Relaxed surfaces of BiAgPd3 (Cm)

Miller indices refer to the conventional cell with roughly a = 9.1 Å, b = 4.1 Å, c = 6.5 Å, beta = 135.0°. A slab's termination, or an adsorbate's site, needn't be the most stable one. Unless it was free, the lattice is the bulk crystal's, which may come from another functional.

A (001) slab (4 Ag, 4 Bi and 12 Pd atoms), relaxed in r2SCAN+rVV10 with the first 10 atoms held:
20
Lattice="4.1954 0 0 2.0977 4.7174 0 0 0 30.733" pbc="T T F"
Bi 4.195 4.355 11.546
Pd 2.098 2.376 12.353
Pd 4.195 0.492 13.215
Pd 4.195 3.22 14.09
Ag 2.098 1.302 14.871
Bi 2.098 4.011 15.862
Pd 4.195 2.032 16.669
Pd 2.098 0.148 17.531
Pd 2.098 2.876 18.406
Ag 4.195 0.958 19.187
Bi 2.098 4.68 7.297
Pd 4.195 2.77 8.054
Pd 2.098 0.872 8.836
Pd 2.098 3.565 9.787
Ag 4.195 1.63 10.543
Bi 4.195 3.677 20.199
Pd 2.098 1.696 20.946
Pd 2.098 4.471 21.875
Pd 4.195 2.536 22.655
Ag 2.098 0.66 23.417
